Relaxed crystal structures

TiW4C5 (R-3m), no spin, relaxed in r2SCAN:
{"group": "R-3m", "cell": {"a": 2.957, "c": 40.566}, "sites": [["Ti", "3a", 0, 0, 0], ["W", "6c", 0, 0, 0.2696], ["W", "6c", 0, 0, 0.2004], ["C", "6c", 0, 0, 0.365], ["C", "6c", 0, 0, 0.4322], ["C", "3b", 0, 0, 0.5]]}

W4Be2C5 (R-3m), relaxed in r2SCAN:
{"group": "R-3m", "cell": {"a": 2.949, "c": 40.732}, "sites": [["Be", "6c", 0, 0, 0.3172], ["W", "6c", 0, 0, 0.0644], ["W", "6c", 0, 0, 0.133], ["C", "6c", 0, 0, 0.3633], ["C", "6c", 0, 0, 0.4319], ["C", "3b", 0, 0, 0.5]]}

WReBeC2 (R-3m), relaxed in r2SCAN:
{"group": "R-3m", "cell": {"a": 2.924, "c": 38.767}, "sites": [["Be", "6c", 0, 0, 0.3503], ["W", "6c", 0, 0, 0.0678], ["Re", "6c", 0, 0, 0.1394], ["C", "6c", 0, 0, 0.3018], ["C", "6c", 0, 0, 0.2288]]}
